Relaxed structures: Co3Pt5

One point defect at a time was put into Co3Pt5: Co vacancy (next to 2 Co and 10 Pt); Pt vacancy (site 2 of 3). The perfect cell has 32 atoms. Its lattice was held, and the atoms relaxed.

Co3Pt5 (Cmmm), spin-polarized, relaxed in r2SCAN:
{"group": "Cmmm", "cell": {"a": 7.614, "b": 7.71, "c": 3.818}, "sites": [["Co", "2a", 0, 0, 0], ["Co", "4j", 0, 0.2499, 0.5], ["Pt", "2b", 0, 0.5, 0], ["Pt", "4e", 0.25, 0.25, 0], ["Pt", "4h", 0.237, 0, 0.5]]}

Co3Pt5 (Cmmm), spin-polarized, relaxed in PBEsol:
{"group": "Cmmm", "cell": {"a": 7.529, "b": 7.606, "c": 3.78}, "sites": [["Co", "2a", 0, 0, 0], ["Co", "4j", 0, 0.2474, 0.5], ["Pt", "2b", 0, 0.5, 0], ["Pt", "4e", 0.25, 0.25, 0], ["Pt", "4h", 0.2374, 0, 0.5]]}

A neutral Co vacancy (next to 2 Co and 10 Pt) in Co3Pt5 (Cmmm), 32-atom cell, spin-polarized, relaxed in r2SCAN:
{"group": "Fmm2", "cell": {"a": 7.636, "b": 15.229, "c": 15.419}, "sites": [["Co", "4a", 0, 0, 0.3758], ["Co", "4a", 0, 0, 0.6248], ["Co", "4a", 0, 0, 0.8755], ["Co", "8b", 0.25, 0.25, 0.0001], ["Co", "8c", 0, 0.2492, 0.6254], ["Co", "8c", 0, 0.2493, 0.3737], ["Co", "8d", 0.2489, 0, 0.7509], ["Pt", "8b", 0.25, 0.25, 0.2494], ["Pt", "8c", 0, 0.117, 0.2488], ["Pt", "8c", 0, 0.1187, 0.7494], ["Pt", "8c", 0, 0.1309, 0.5005], ["Pt", "8c", 0, 0.1323, 0.0005], ["Pt", "8d", 0.2477, 0, 0.0005], ["Pt", "16e", 0.2477, 0.1239, 0.1247], ["Pt", "16e", 0.2497, 0.125, 0.8751]]}

A neutral Co vacancy (next to 2 Co and 10 Pt) in Co3Pt5 (Cmmm), 32-atom cell, spin-polarized, relaxed in PBEsol:
{"group": "Fmm2", "cell": {"a": 7.559, "b": 15.058, "c": 15.213}, "sites": [["Co", "4a", 0, 0, 0.3732], ["Co", "4a", 0, 0, 0.6261], ["Co", "4a", 0, 0, 0.8727], ["Co", "8b", 0.25, 0.25, 0.0003], ["Co", "8c", 0, 0.2495, 0.3762], ["Co", "8c", 0, 0.2496, 0.1233], ["Co", "8d", 0.2467, 0, 0.7528], ["Pt", "8b", 0.25, 0.25, 0.2494], ["Pt", "8c", 0, 0.1166, 0.2482], ["Pt", "8c", 0, 0.1192, 0.7498], ["Pt", "8c", 0, 0.1306, 0.5004], ["Pt", "8c", 0, 0.131, 0.9997], ["Pt", "8d", 0.2485, 0, 0.0009], ["Pt", "16e", 0.2487, 0.1243, 0.1249], ["Pt", "16e", 0.2496, 0.1251, 0.375]]}

A neutral Pt vacancy (site 2 of 3) in Co3Pt5 (Cmmm), 32-atom cell, spin-polarized, relaxed in r2SCAN:
{"group": "C2/m", "cell": {"a": 15.229, "b": 7.636, "c": 10.836, "beta": 134.64}, "sites": [["Co", "4i", 0.0005, 0, 0.7478], ["Co", "4i", 0.0008, 0.5, 0.7513], ["Co", "8j", 0.1235, 0.2434, 0.5029], ["Co", "8j", 0.1263, 0.2495, 0.0027], ["Pt", "2a", 0, 0, 0], ["Pt", "2b", 0, 0.5, 0], ["Pt", "2d", 0, 0.5, 0.5], ["Pt", "4i", 0.2448, 0, 0.7449], ["Pt", "4i", 0.2492, 0, 0.5], ["Pt", "4i", 0.2493, 0.5, 0.7491], ["Pt", "4i", 0.2497, 0, 0.999], ["Pt", "8j", 0.1142, 0.245, 0.744], ["Pt", "8j", 0.1186, 0.2503, 0.252]]}

A neutral Pt vacancy (site 2 of 3) in Co3Pt5 (Cmmm), 32-atom cell, spin-polarized, relaxed in PBEsol:
{"group": "C2/m", "cell": {"a": 15.058, "b": 7.559, "c": 10.702, "beta": 134.71}, "sites": [["Co", "4i", 0.0007, 0, 0.2515], ["Co", "4i", 0.0017, 0.5, 0.7526], ["Co", "8j", 0.1224, 0.2461, 0.4976], ["Co", "8j", 0.1237, 0.2512, 0.9968], ["Pt", "2a", 0, 0, 0], ["Pt", "2b", 0, 0.5, 0], ["Pt", "2d", 0, 0.5, 0.5], ["Pt", "4i", 0.2426, 0, 0.7411], ["Pt", "4i", 0.2496, 0.5, 0.7509], ["Pt", "4i", 0.2498, 0, 0.9985], ["Pt", "4i", 0.2499, 0.5, 0.5004], ["Pt", "8j", 0.1151, 0.2436, 0.7434], ["Pt", "8j", 0.1191, 0.2509, 0.2498]]}
